Relaxed point defects in Sc2CaTe4 (C2/m)

Each is one defect in a periodic cell, named by the atoms that it adds and removes. Nearby atoms may have rearranged, and its site needn't be the most stable one. Unless it was free, the lattice is the bulk crystal's, which may come from another functional.

Te in place of one Sc atom (Ca8Sc15Te33, charge -3), loosely relaxed in r2SCAN+rVV10:
56
Lattice="3.0382 8.3886 -6.5443 3.0382 -8.3886 -6.5443 -13.0935 0 -6.5093" pbc="T T T"
Te -4.432 0.394 -16.965
Te -7.176 -0.132 -16.389
Sc -5.203 -1.882 -15.106
Sc -5.307 1.998 -14.948
Te -7.827 -6.095 -13.561
Te -7.757 6.16 -13.333
Te -7.64 -2.128 -13.185
Te 0.329 -0.001 -13.218
Te -7.697 2.089 -13.158
Ca -10.012 -4.126 -13.066
Ca -2.043 -2.148 -13.094
Ca -9.946 -0.027 -13.113
Ca -2.029 2.12 -13.05
Te -4.342 -4.185 -13.034
Te -4.278 -0.004 -12.964
Ca -9.996 4.157 -13.044
Te -4.311 4.18 -13.007
Ca -9.791 -8.371 -12.927
Sc 1.32 -2.116 -11.35
Sc -6.716 -4.36 -11.34
Sc -6.728 -0.036 -11.304
Sc 1.332 2.114 -11.337
Sc -6.673 4.248 -11.288
Te -9.337 -4.237 -10.055
Te -9.385 -0.016 -10.064
Te -1.267 -6.308 -10.012
Te -1.305 -2.111 -10.015
Te -1.298 2.111 -10.001
Te -9.289 4.247 -10.049
Te -1.284 6.303 -10.016
Te -5.736 -2.148 -9.652
Te 2.351 -4.183 -9.627
Te 2.276 -0.009 -9.627
Te -5.697 2.032 -9.634
Te 2.353 4.185 -9.612
Te -5.326 -6.078 -9.521
Te -5.468 6.016 -9.508
Sc -0.263 -4.21 -8.311
Sc -8.374 -2.091 -8.304
Sc -0.31 -0.005 -8.307
Sc -8.349 2.064 -8.324
Sc -0.264 4.212 -8.298
Te -2.69 -4.169 -6.65
Te -2.692 4.159 -6.651
Ca -5.11 -2.06 -6.589
Te -2.715 0 -6.647
Ca -5.125 2.069 -6.564
Te 0.75 -6.296 -6.412
Te 0.72 -2.078 -6.421
Te -7.409 -0.009 -6.44
Te 0.735 2.07 -6.423
Te 0.749 6.298 -6.412
Sc -1.687 2.079 -4.752
Sc -1.701 -2.083 -4.744
Te -0.655 -0.006 -3.028
Sc -3.272 -0.005 -1.741

Te in place of one Sc atom (Ca8Sc15Te33, charge -2, atomic moments summing to 0.6 μB), loosely relaxed in r2SCAN+rVV10:
56
Lattice="3.0382 8.3886 -6.5443 3.0382 -8.3886 -6.5443 -13.0935 0 -6.5093" pbc="T T T"
Te -4.279 0.111 -16.953
Te -7.078 -0.052 -16.441
Sc -5.251 -1.948 -15.015
Sc -5.26 1.961 -14.987
Te -7.77 -6.122 -13.386
Te -7.762 6.14 -13.347
Te -7.684 -2.087 -13.197
Te 0.333 -0.001 -13.22
Te -7.695 2.078 -13.201
Ca -10.028 -4.15 -13.064
Ca -2.016 -2.126 -13.071
Ca -10.004 -0.006 -13.08
Ca -2.017 2.122 -13.054
Ca -10.026 4.155 -13.067
Te -4.322 -4.167 -13.025
Te -4.283 -0.003 -12.958
Te -4.322 4.166 -13.012
Sc -6.712 -4.209 -11.356
Sc -6.725 4.197 -11.358
Sc 1.332 -2.116 -11.341
Sc -6.734 -0.004 -11.298
Sc 1.333 2.112 -11.337
Te -1.284 -6.307 -10.017
Te -9.312 -4.238 -10.046
Te -1.297 -2.106 -10.014
Te -9.381 -0.004 -10.041
Te -1.295 2.105 -10.007
Te -9.321 4.23 -10.046
Te -1.289 6.304 -10.014
Te 2.355 -4.193 -9.625
Te -5.699 -2.091 -9.63
Te 2.298 -0.005 -9.623
Te -5.696 2.086 -9.632
Te 2.357 4.187 -9.625
Te -5.442 -6.037 -9.544
Te -5.511 6.042 -9.546
Sc -0.268 -4.212 -8.316
Sc -8.361 -2.081 -8.292
Sc -0.306 -0.004 -8.308
Sc -8.356 2.076 -8.301
Sc -0.265 4.209 -8.312
Te -2.695 -4.169 -6.658
Te -2.714 -0.003 -6.653
Te -2.697 4.166 -6.662
Ca -5.106 -2.067 -6.559
Ca -5.109 2.063 -6.556
Ca -12.856 0.004 -6.452
Te 0.747 -6.302 -6.416
Te 0.714 -2.087 -6.422
Te -7.405 -0.003 -6.43
Te 0.719 2.08 -6.421
Te 0.747 6.3 -6.418
Sc -1.701 2.08 -4.753
Sc -1.705 -2.084 -4.749
Te -0.656 -0.004 -3.042
Sc -3.276 -0.002 -1.749

Ca in place of one Te atom (Ca9Sc16Te31, charge +2), relaxed in r2SCAN+rVV10:
56
Lattice="3.0382 8.3886 -6.5443 3.0382 -8.3886 -6.5443 -13.0935 0 -6.5093" pbc="T T T"
Sc -3.848 0.003 -17.869
Te -6.391 0.001 -16.567
Sc -5.366 -2.073 -14.84
Sc -5.363 2.073 -14.837
Te 0.299 -0.001 -13.306
Te -7.699 -6.327 -13.244
Te -7.773 -2.102 -13.234
Te -7.774 2.098 -13.234
Te -7.697 6.328 -13.24
Te -4.332 -4.242 -12.99
Ca -2.04 -2.132 -13.031
Te -4.342 -0.001 -12.95
Ca -2.041 2.131 -13.028
Te -4.336 4.241 -12.983
Sc -6.753 -4.177 -11.372
Sc -6.757 4.173 -11.373
Sc 1.319 -2.133 -11.341
Sc -6.788 -0.001 -11.311
Sc 1.32 2.128 -11.34
Te -1.267 -6.277 -10.101
Te -9.412 -4.269 -10.07
Te -9.416 4.267 -10.07
Te -1.267 6.271 -10.101
Te -1.308 -2.101 -10.037
Te -9.404 0 -9.995
Te -1.306 2.098 -10.037
Te 2.343 -4.219 -9.678
Te 2.348 -0.004 -9.694
Te 2.346 4.212 -9.676
Te -5.742 -6.28 -9.626
Te -5.751 -2.089 -9.641
Te -5.75 2.086 -9.643
Te -5.746 6.279 -9.63
Sc -8.41 -2.202 -8.443
Sc -0.262 -0.004 -8.371
Sc -8.409 2.202 -8.445
Sc -0.28 -4.178 -8.343
Sc -0.279 4.172 -8.342
Te -2.719 -4.198 -6.734
Ca -5.024 -2.081 -6.652
Te -2.695 -0.001 -6.735
Ca -5.023 2.077 -6.652
Te -2.72 4.195 -6.735
Ca 3.042 -4.232 -6.636
Ca 3.011 -0.002 -6.583
Ca 3.044 4.227 -6.635
Te 0.693 -6.302 -6.475
Te 0.729 -2.114 -6.473
Te 0.729 2.108 -6.472
Te 0.694 6.294 -6.473
Sc -1.668 -2.091 -4.864
Sc -1.669 2.088 -4.866
Ca -6.541 0 -3.325
Te -0.646 -0.002 -3.146
Sc -3.211 -0.005 -1.815
Ca -0.013 -0.002 -0.065

Ca in place of one Te atom (Ca9Sc16Te31, charge +4), relaxed in r2SCAN+rVV10:
56
Lattice="3.0382 8.3886 -6.5443 3.0382 -8.3886 -6.5443 -13.0935 0 -6.5093" pbc="T T T"
Sc -4.037 0.001 -17.712
Te -6.519 0.005 -16.492
Ca -0.45 -0.007 -16.201
Sc -5.396 -2.062 -14.771
Sc -5.389 2.066 -14.77
Te -7.653 -6.372 -13.205
Te -7.787 -2.106 -13.197
Te 0.329 -0.004 -13.246
Te -7.787 2.104 -13.201
Te -7.652 6.374 -13.206
Te -4.341 -4.273 -13.011
Ca -2.032 -2.121 -12.996
Ca -2.03 2.118 -12.999
Te -4.34 4.277 -13.009
Te -4.353 0 -12.914
Sc -6.767 -4.209 -11.388
Sc -6.772 4.208 -11.393
Sc 1.365 -2.11 -11.301
Sc -6.817 0.004 -11.306
Sc 1.366 2.101 -11.3
Te -1.285 -6.289 -10.156
Te -1.283 6.283 -10.157
Te -9.466 -4.386 -10.127
Te -9.471 4.387 -10.126
Te -1.293 -2.102 -10.036
Te -1.293 2.096 -10.037
Te -9.401 0.003 -9.934
Te 2.376 -4.241 -9.702
Te 2.375 4.231 -9.702
Te -5.764 -6.308 -9.631
Te -5.831 -2.1 -9.627
Te 2.398 -0.007 -9.648
Te -5.83 2.106 -9.628
Te -5.771 6.305 -9.632
Sc -8.513 -2.344 -8.557
Sc -8.512 2.346 -8.554
Sc -0.248 -4.19 -8.383
Sc -0.248 -0.004 -8.373
Sc -0.249 4.18 -8.381
Te -2.72 -0.001 -6.759
Te -2.65 -4.271 -6.724
Ca 3.044 -4.247 -6.697
Ca -4.855 -2.239 -6.742
Ca -4.863 2.233 -6.738
Ca 3.045 4.243 -6.699
Te -2.655 4.264 -6.725
Te 0.707 -6.308 -6.494
Te 0.745 -2.126 -6.495
Ca 2.991 -0.003 -6.535
Te 0.747 2.119 -6.493
Te 0.708 6.301 -6.493
Sc -1.633 -2.085 -4.883
Sc -1.633 2.079 -4.884
Te -0.63 -0.002 -3.163
Sc -3.188 -0.004 -1.837
Ca -0.037 -0.001 -0.089

Ca in place of one Te atom (Ca9Sc16Te31, charge +3, atomic moments summing to 0.3 μB), relaxed in r2SCAN+rVV10:
56
Lattice="3.0382 8.3886 -6.5443 3.0382 -8.3886 -6.5443 -13.0935 0 -6.5093" pbc="T T T"
Sc -3.9 0.001 -17.809
Te -6.426 0 -16.55
Ca -0.465 -0.001 -16.337
Sc -5.374 -2.064 -14.809
Sc -5.372 2.063 -14.808
Te 0.304 -0.001 -13.291
Te -7.675 -6.348 -13.23
Te -7.773 -2.1 -13.219
Te -7.773 2.097 -13.218
Te -7.675 6.348 -13.227
Te -4.338 -4.257 -13.009
Ca -2.039 -2.13 -13.022
Ca -2.04 2.127 -13.02
Te -4.341 4.254 -13.005
Te -4.345 -0.002 -12.932
Sc -6.758 -4.19 -11.39
Sc -6.761 4.188 -11.392
Sc 1.335 -2.124 -11.322
Sc -6.797 0 -11.302
Sc 1.337 2.121 -11.322
Te -1.274 -6.278 -10.118
Te -9.426 -4.319 -10.091
Te -9.428 4.316 -10.09
Te -1.275 6.275 -10.117
Te -1.309 -2.104 -10.042
Te -9.398 0 -9.969
Te -1.307 2.099 -10.04
Te 2.35 -4.23 -9.686
Te 2.362 -0.002 -9.67
Te 2.354 4.225 -9.686
Te -5.758 -6.283 -9.63
Te -5.779 -2.107 -9.639
Te -5.778 2.104 -9.64
Te -5.759 6.283 -9.632
Sc -8.446 -2.26 -8.494
Sc -8.445 2.259 -8.495
Sc -0.264 -0.004 -8.373
Sc -0.27 -4.172 -8.349
Sc -0.268 4.168 -8.349
Te -2.703 -4.216 -6.722
Ca 3.045 -4.236 -6.663
Ca -4.969 -2.136 -6.68
Te -2.714 -0.002 -6.74
Ca -4.968 2.133 -6.681
Te -2.702 4.213 -6.724
Ca 3.045 4.232 -6.662
Ca 3.012 -0.002 -6.565
Te 0.697 -6.301 -6.479
Te 0.741 -2.11 -6.477
Te 0.741 2.105 -6.478
Te 0.697 6.295 -6.476
Sc -1.651 -2.084 -4.869
Sc -1.65 2.08 -4.869
Te -0.644 -0.004 -3.15
Sc -3.203 -0.004 -1.817
Ca -0.028 -0.002 -0.081

Sc in place of one Te atom (Ca8Sc17Te31, charge +1), relaxed in r2SCAN+rVV10:
56
Lattice="3.0382 8.3886 -6.5443 3.0382 -8.3886 -6.5443 -13.0935 0 -6.5093" pbc="T T T"
Sc -3.65 0.003 -17.862
Te -6.24 0.002 -16.569
Sc -0.414 0.001 -16.249
Sc -5.291 -2.043 -14.81
Sc -5.286 2.045 -14.808
Te 0.229 0.002 -13.324
Te -7.661 -6.339 -13.216
Te -7.734 -2.104 -13.21
Te -7.734 2.105 -13.21
Te -7.66 6.339 -13.212
Te -4.314 -4.25 -12.992
Ca -2.042 -2.152 -12.993
Ca -2.045 2.152 -12.986
Te -4.318 4.25 -12.985
Te -4.299 -0.001 -12.902
Sc -6.717 -4.219 -11.355
Sc -6.717 4.215 -11.357
Sc 1.321 -2.158 -11.318
Sc -6.783 0 -11.301
Sc 1.319 2.156 -11.317
Te -1.386 -6.3 -10.076
Te -9.359 -4.319 -10.055
Te -9.359 4.317 -10.056
Te -1.387 6.299 -10.073
Te -1.301 -2.099 -10.017
Te -9.389 0 -9.98
Te -1.302 2.096 -10.01
Te 2.308 -4.254 -9.651
Te 2.342 -0.002 -9.676
Te 2.315 4.245 -9.651
Te -5.579 -6.303 -9.591
Te -5.751 -2.092 -9.614
Te -5.749 2.089 -9.614
Te -5.582 6.305 -9.595
Sc -8.407 -2.226 -8.448
Sc -8.405 2.226 -8.448
Sc -0.303 -4.197 -8.303
Sc -0.256 -0.004 -8.336
Sc -0.298 4.195 -8.306
Te -2.752 -4.169 -6.684
Te -2.73 -0.003 -6.722
Te -2.749 4.167 -6.687
Ca 3.064 -4.229 -6.62
Ca -5.067 -2.045 -6.608
Ca 3.035 -0.001 -6.572
Ca -5.062 2.044 -6.613
Ca 3.062 4.227 -6.619
Te 0.698 -6.296 -6.44
Te 0.729 -2.114 -6.442
Te 0.729 2.11 -6.444
Te 0.7 6.294 -6.439
Sc -1.697 -2.049 -4.828
Sc -1.696 2.043 -4.832
Te -0.694 -0.003 -3.104
Sc -3.29 -0.003 -1.779
Ca -0.005 0 -0.038

Sc in place of one Te atom (Ca8Sc17Te31, charge +3, atomic moments summing to 1 μB), relaxed in r2SCAN+rVV10:
56
Lattice="3.0382 8.3886 -6.5443 3.0382 -8.3886 -6.5443 -13.0935 0 -6.5093" pbc="T T T"
Sc -3.729 0.002 -17.787
Te -6.303 -0.001 -16.548
Sc -0.4 0 -16.176
Sc -5.312 -2.036 -14.792
Sc -5.311 2.035 -14.793
Te 0.243 0.001 -13.301
Te -7.629 -6.358 -13.206
Te -7.73 -2.105 -13.203
Te -7.731 2.103 -13.202
Te -7.628 6.359 -13.203
Te -4.321 -4.253 -13.008
Ca -2.028 -2.147 -12.976
Ca -2.03 2.146 -12.972
Te -4.325 4.251 -13.006
Te -4.307 -0.001 -12.899
Sc -6.713 -4.218 -11.364
Sc -6.715 4.215 -11.365
Sc 1.332 -2.156 -11.296
Sc -6.78 0 -11.288
Sc 1.331 2.155 -11.295
Te -1.387 -6.308 -10.079
Te -9.385 -4.375 -10.093
Te -9.386 4.374 -10.09
Te -1.387 6.307 -10.079
Te -1.305 -2.105 -10.003
Te -9.386 0 -9.959
Te -1.305 2.105 -10
Te 2.315 -4.258 -9.658
Te 2.351 -0.002 -9.673
Te 2.317 4.255 -9.656
Te -5.589 -6.304 -9.59
Te -5.772 -2.105 -9.603
Te -5.769 2.101 -9.603
Te -5.59 6.304 -9.594
Sc -8.451 -2.299 -8.518
Sc -8.448 2.298 -8.516
Sc -0.295 -4.19 -8.306
Sc -0.256 -0.002 -8.346
Sc -0.293 4.188 -8.305
Te -2.721 -4.191 -6.681
Te -2.728 0 -6.728
Te -2.72 4.188 -6.682
Ca 3.064 -4.232 -6.65
Ca -4.999 -2.108 -6.623
Ca 3.029 -0.002 -6.573
Ca -4.998 2.107 -6.625
Ca 3.064 4.23 -6.647
Te 0.694 -6.296 -6.444
Te 0.729 -2.114 -6.446
Te 0.73 2.11 -6.446
Te 0.695 6.293 -6.441
Sc -1.683 -2.048 -4.837
Sc -1.682 2.046 -4.837
Te -0.683 -0.003 -3.106
Sc -3.281 -0.002 -1.778
Ca -0.012 -0.001 -0.045

Sc in place of one Te atom (Ca8Sc17Te31, charge +5), relaxed in r2SCAN+rVV10:
56
Lattice="3.0382 8.3886 -6.5443 3.0382 -8.3886 -6.5443 -13.0935 0 -6.5093" pbc="T T T"
Sc -3.94 0.001 -17.718
Te -6.431 -0.002 -16.491
Sc -0.383 0 -15.986
Sc -5.346 -2.042 -14.755
Sc -5.346 2.039 -14.758
Te 0.288 0 -13.259
Te -7.608 -6.374 -13.187
Te -7.744 -2.11 -13.195
Te -7.744 2.108 -13.196
Te -7.609 6.374 -13.185
Te -4.318 -4.273 -13.03
Ca -2.04 -2.145 -12.956
Ca -2.042 2.145 -12.954
Te -4.323 4.271 -13.032
Te -4.318 -0.001 -12.893
Sc -6.712 -4.214 -11.377
Sc -6.713 4.211 -11.378
Sc -6.797 0 -11.295
Sc 1.366 -2.162 -11.239
Sc 1.366 2.162 -11.237
Te -1.419 -6.354 -10.091
Te -9.396 -4.426 -10.12
Te -9.396 4.426 -10.117
Te -1.418 6.352 -10.09
Te -1.3 -2.104 -10.004
Te -1.299 2.103 -10.003
Te -9.397 0.001 -9.946
Te 2.332 -4.288 -9.654
Te 2.335 4.286 -9.651
Te -5.581 -6.362 -9.63
Te -5.804 -2.106 -9.616
Te 2.379 -0.002 -9.649
Te -5.8 2.104 -9.617
Te -5.58 6.36 -9.633
Sc -8.499 -2.341 -8.574
Sc -8.495 2.34 -8.573
Sc -0.286 -4.184 -8.32
Sc -0.25 -0.002 -8.343
Sc -0.284 4.181 -8.318
Te -2.684 -4.238 -6.663
Ca 3.064 -4.239 -6.661
Ca -4.907 -2.199 -6.712
Te -2.737 -0.002 -6.732
Ca -4.904 2.197 -6.712
Te -2.684 4.237 -6.665
Ca 3.065 4.237 -6.657
Te 0.687 -6.306 -6.46
Te 0.74 -2.122 -6.457
Ca 3.02 -0.002 -6.549
Te 0.741 2.119 -6.456
Te 0.689 6.304 -6.457
Sc -1.655 -2.057 -4.866
Sc -1.656 2.055 -4.867
Te -0.652 -0.001 -3.128
Sc -3.174 -0.002 -1.787
Ca -0.008 0.001 -0.043

Sc in place of one Te atom (Ca8Sc17Te31, charge +2, atomic moments summing to 0.7 μB), relaxed in r2SCAN+rVV10:
56
Lattice="3.0382 8.3886 -6.5443 3.0382 -8.3886 -6.5443 -13.0935 0 -6.5093" pbc="T T T"
Sc -3.651 0.002 -17.848
Te -6.259 0 -16.567
Sc -0.416 0 -16.274
Sc -5.301 -2.047 -14.816
Sc -5.3 2.047 -14.814
Te 0.245 0.001 -13.316
Te -7.653 -6.339 -13.204
Te -7.729 -2.108 -13.215
Te -7.73 2.106 -13.215
Te -7.653 6.34 -13.201
Te -4.32 -4.247 -12.985
Ca -2.039 -2.146 -12.989
Ca -2.041 2.145 -12.985
Te -4.324 4.245 -12.979
Te -4.311 -0.002 -12.912
Sc -6.712 -4.205 -11.343
Sc 1.325 -2.154 -11.32
Sc -6.773 0 -11.294
Sc 1.324 2.152 -11.32
Sc -6.715 4.203 -11.344
Te -1.373 -6.302 -10.068
Te -9.373 -4.33 -10.068
Te -9.375 4.329 -10.067
Te -1.372 6.301 -10.068
Te -1.303 -2.102 -10.009
Te -9.391 0.001 -9.977
Te -1.303 2.101 -10.007
Te 2.317 -4.242 -9.652
Te 2.344 -0.002 -9.686
Te 2.318 4.238 -9.651
Te -5.592 -6.295 -9.59
Te -5.753 -2.088 -9.602
Te -5.751 2.085 -9.603
Te -5.592 6.295 -9.595
Sc -8.424 -2.241 -8.463
Sc -8.423 2.241 -8.463
Sc -0.301 -4.188 -8.302
Sc -0.259 -0.002 -8.345
Sc -0.3 4.185 -8.302
Te -2.74 -4.179 -6.694
Te -2.716 -0.001 -6.718
Te -2.74 4.178 -6.694
Ca 3.066 -4.23 -6.626
Ca -5.065 -2.046 -6.589
Ca 3.04 -0.001 -6.58
Ca -5.062 2.045 -6.592
Ca 3.065 4.228 -6.625
Te 0.695 -6.293 -6.448
Te 0.73 -2.111 -6.44
Te 0.73 2.107 -6.439
Te 0.696 6.29 -6.445
Sc -1.694 -2.062 -4.835
Sc -1.694 2.059 -4.835
Te -0.683 -0.003 -3.107
Sc -3.297 -0.002 -1.782
Ca -0.003 -0.001 -0.035

Sc in place of one Te atom (Ca8Sc17Te31, charge +4, atomic moments summing to 0.4 μB), relaxed in r2SCAN+rVV10:
56
Lattice="3.0382 8.3886 -6.5443 3.0382 -8.3886 -6.5443 -13.0935 0 -6.5093" pbc="T T T"
Sc -3.79 0.002 -17.8
Te -6.328 -0.001 -16.538
Sc -0.414 0 -16.145
Sc -5.323 -2.041 -14.782
Sc -5.321 2.04 -14.782
Te 0.258 0.001 -13.321
Te -7.62 -6.353 -13.206
Te -7.734 -2.102 -13.205
Te -7.735 2.099 -13.205
Te -7.619 6.355 -13.203
Te -4.319 -4.255 -13.02
Ca -2.036 -2.152 -12.976
Ca -2.039 2.151 -12.971
Te -4.323 4.253 -13.017
Te -4.306 -0.002 -12.904
Sc -6.707 -4.196 -11.374
Sc -6.708 4.193 -11.375
Sc 1.327 -2.166 -11.275
Sc -6.772 0 -11.286
Sc 1.327 2.167 -11.274
Te -1.39 -6.335 -10.057
Te -9.375 -4.381 -10.098
Te -9.375 4.379 -10.096
Te -1.388 6.334 -10.057
Te -1.318 -2.105 -10.005
Te -9.382 0 -9.962
Te -1.315 2.104 -10.002
Te 2.315 -4.267 -9.651
Te 2.345 -0.001 -9.672
Te -5.59 -6.328 -9.612
Te -5.761 -2.109 -9.607
Te -5.759 2.105 -9.607
Te 2.319 4.265 -9.649
Te -5.59 6.328 -9.617
Sc -8.447 -2.299 -8.53
Sc -8.445 2.297 -8.53
Sc -0.298 -4.173 -8.301
Sc -0.262 -0.003 -8.345
Sc -0.295 4.172 -8.299
Te -2.728 -4.189 -6.677
Te -2.729 -0.001 -6.722
Te -2.727 4.188 -6.678
Ca 3.065 -4.229 -6.646
Ca -5.005 -2.1 -6.622
Ca 3.03 -0.002 -6.572
Ca -5.003 2.099 -6.624
Ca 3.065 4.227 -6.643
Te 0.684 -6.295 -6.441
Te 0.734 -2.113 -6.444
Te 0.734 2.109 -6.445
Te 0.685 6.293 -6.438
Sc -1.675 -2.059 -4.854
Sc -1.675 2.057 -4.856
Te -0.669 -0.001 -3.119
Sc -3.2 -0.002 -1.764
Ca -0.002 0 -0.04

Sc in place of one Ca atom (Ca15Sc33Te64, charge +1), relaxed in r2SCAN+rVV10:
112
Lattice="6.0764 8.3886 -13.0886 -6.0764 8.3886 13.0886 13.0935 8.3886 6.5093" pbc="T T T"
Te 6.646 8.391 -10.155
Sc 7.739 10.485 -8.375
Te 5.359 6.297 -6.679
Te 5.358 10.479 -6.678
Te 13.468 12.6 -6.691
Ca 3.038 4.194 -6.545
Ca 3.029 8.389 -6.523
Te 8.77 12.57 -6.458
Sc 6.371 8.385 -4.765
Sc 6.364 12.571 -4.768
Sc 14.445 14.692 -4.771
Te 3.716 4.197 -3.487
Te 3.726 8.391 -3.48
Te 11.766 10.486 -3.513
Te 3.714 12.584 -3.487
Te 11.795 14.679 -3.509
Te 7.403 10.482 -3.067
Te 7.374 14.675 -3.071
Te 15.465 16.776 -3.07
Sc 4.755 6.294 -1.8
Sc 4.754 10.491 -1.8
Sc 12.805 12.579 -1.812
Sc 4.724 14.698 -1.81
Sc 12.809 16.781 -1.806
Te 2.2 2.022 -0.2
Te 2.2 14.755 -0.201
Te 2.33 6.29 -0.144
Te 10.414 8.387 -0.092
Te 2.33 10.486 -0.143
Te 10.399 12.568 -0.123
Te 10.383 16.776 -0.144
Sc -0.001 0 0
Ca -0.001 4.22 -0.001
Ca 8.062 6.288 0.011
Ca 0 8.389 -0.001
Ca 8.062 10.49 0.011
Ca 0 12.557 0
Ca 8.054 14.676 -0.006
Te 5.741 8.391 0.121
Te 5.699 12.604 0.112
Te 13.798 14.678 0.096
Te 5.702 16.778 0.115
Te 13.798 18.879 0.096
Sc 3.261 16.774 1.735
Sc 3.279 4.188 1.764
Sc 3.319 8.385 1.776
Sc 11.43 10.477 1.793
Sc 3.28 12.583 1.766
Sc 11.391 14.679 1.761
Sc 11.391 18.868 1.762
Te 0.646 4.206 3.052
Te 8.791 6.315 3.08
Te 0.674 8.391 3.056
Te 8.791 10.466 3.079
Te 0.647 12.577 3.053
Te 8.75 14.664 3.06
Te 8.749 18.895 3.061
Te 4.344 6.271 3.447
Te 4.343 10.502 3.448
Te 4.302 14.7 3.429
Te 4.302 18.851 3.429
Te 12.446 12.589 3.456
Te 12.418 16.775 3.451
Te 12.447 20.961 3.456
Sc 1.702 6.299 4.746
Sc 1.702 10.486 4.746
Sc 9.813 12.583 4.743
Sc 1.663 14.689 4.714
Sc 9.774 16.781 4.733
Sc 9.814 20.978 4.744
Sc 9.832 8.392 4.774
Te -0.704 6.287 6.412
Te 7.391 8.388 6.393
Te -0.705 10.488 6.412
Te 7.394 12.563 6.397
Te 7.351 16.776 6.387
Ca -3.038 4.194 6.544
Ca 5.039 6.287 6.514
Ca -3.029 8.389 6.522
Ca 5.039 10.491 6.514
Ca 5.03 14.677 6.497
Ca 5.03 18.878 6.497
Te 2.694 12.598 6.631
Te 2.678 16.779 6.601
Te 2.71 8.391 6.653
Te 10.893 10.411 6.709
Te 10.763 14.68 6.652
Te 10.763 18.876 6.652
Te 10.892 23.143 6.708
Sc 0.284 8.385 8.314
Sc 8.368 10.468 8.318
Sc 0.288 12.588 8.32
Sc 8.339 14.676 8.308
Sc 8.338 18.872 8.308
Te -2.373 8.391 9.578
Te 5.719 10.491 9.58
Te 5.691 14.684 9.575
Te 1.297 10.486 10.017
Te 9.379 12.582 9.996
Te 1.327 14.68 10.021
Te 9.367 16.775 9.99
Te 9.378 20.969 9.995
Sc -1.352 10.475 11.28
Sc 6.729 12.595 11.277
Sc 6.722 16.781 11.274
Te 4.323 12.596 12.967
Ca 1.978 10.49 13.083
Te -0.376 12.566 13.199
Te 7.735 14.688 13.187
Te 7.734 18.869 13.187
Sc 5.354 14.681 14.883
Te 6.447 16.776 16.664

One Ca vacancy (Ca15Sc32Te64, charge -2), relaxed in r2SCAN+rVV10:
111
Lattice="6.0764 8.3886 -13.0886 -6.0764 8.3886 13.0886 13.0935 8.3886 6.5093" pbc="T T T"
Te 6.713 8.391 -10.065
Sc 7.766 10.429 -8.372
Te 5.363 6.289 -6.665
Te 5.363 10.487 -6.665
Te 13.412 12.574 -6.703
Ca 11.095 10.484 -6.587
Ca 3.038 4.194 -6.544
Te 8.773 12.577 -6.44
Sc 6.355 8.385 -4.765
Sc 6.365 12.586 -4.759
Sc 14.455 14.677 -4.834
Te 3.718 4.195 -3.484
Te 3.715 8.389 -3.482
Te 11.789 10.485 -3.514
Te 3.719 12.588 -3.484
Te 11.787 14.684 -3.516
Te 7.38 10.481 -3.065
Te 7.383 14.68 -3.063
Te 15.442 16.777 -3.104
Sc 4.732 6.287 -1.783
Sc 4.732 10.497 -1.783
Sc 12.805 12.594 -1.821
Sc 12.808 16.781 -1.828
Sc 4.715 14.682 -1.743
Te 10.387 8.388 -0.173
Te 2.314 2.075 -0.143
Te 2.309 6.281 -0.134
Te 2.309 10.495 -0.133
Te 10.397 12.573 -0.139
Te 2.315 14.7 -0.142
Te 10.396 16.776 -0.144
Ca -0.001 4.1 0.001
Ca 8.074 6.293 0.007
Ca 0 8.389 0
Ca 8.074 10.484 0.008
Ca -0.001 12.677 0
Ca 8.068 14.685 -0.004
Ca 16.133 16.777 -0.048
Ca 8.068 18.869 -0.003
Te 5.735 8.39 0.112
Te 5.758 12.575 0.124
Te 13.807 14.681 0.092
Te 5.734 16.778 0.137
Te 13.806 18.876 0.092
Sc 3.311 4.138 1.74
Sc 3.311 12.635 1.739
Sc 3.198 16.775 1.709
Sc 3.312 8.385 1.773
Sc 11.404 10.422 1.795
Sc 11.384 14.661 1.767
Sc 11.383 18.886 1.767
Te 0.678 4.187 3.06
Te 8.764 6.321 3.059
Te 0.676 8.39 3.06
Te 8.765 10.458 3.059
Te 0.678 12.592 3.059
Te 8.76 14.666 3.058
Te 8.758 18.891 3.058
Te 12.417 16.775 3.45
Te 12.413 20.978 3.45
Te 4.333 6.275 3.452
Te 4.333 10.499 3.452
Te 12.416 12.574 3.45
Te 4.328 14.708 3.452
Te 4.328 18.844 3.451
Sc 1.709 6.279 4.743
Sc 1.709 10.505 4.743
Sc 1.689 14.743 4.715
Sc 9.781 16.78 4.736
Sc 9.895 8.39 4.801
Sc 9.782 12.531 4.771
Sc 9.781 21.028 4.771
Te -0.714 6.29 6.418
Te 7.359 8.387 6.373
Te -0.714 10.485 6.418
Te 7.335 12.591 6.386
Te 7.359 16.776 6.398
Ca -3.039 4.194 6.545
Ca 5.025 6.297 6.513
Ca 5.025 10.481 6.513
Ca 5.019 14.682 6.502
Ca -3.04 8.389 6.558
Te 2.696 12.593 6.649
Te 10.783 14.672 6.643
Te 10.784 18.885 6.644
Te 2.697 8.39 6.654
Te 10.779 10.465 6.652
Te 2.706 16.778 6.682
Te 10.777 23.09 6.654
Sc 0.285 8.385 8.337
Sc 8.378 10.483 8.252
Sc 0.288 12.572 8.33
Sc 8.361 14.669 8.293
Sc 8.361 18.879 8.292
Te -2.349 8.389 9.614
Te 5.711 10.486 9.573
Te 5.714 14.685 9.574
Te 1.306 10.482 10.026
Te 9.373 12.578 9.994
Te 1.303 14.681 10.024
Te 9.378 16.776 9.992
Te 9.375 20.971 9.994
Sc -1.363 10.489 11.344
Sc 6.728 12.579 11.269
Sc 6.738 16.781 11.274
Te 4.32 12.589 12.95
Te -0.319 12.592 13.213
Te 7.73 14.679 13.175
Te 7.73 18.877 13.175
Sc 5.326 14.737 14.882
Te 6.379 16.774 16.574
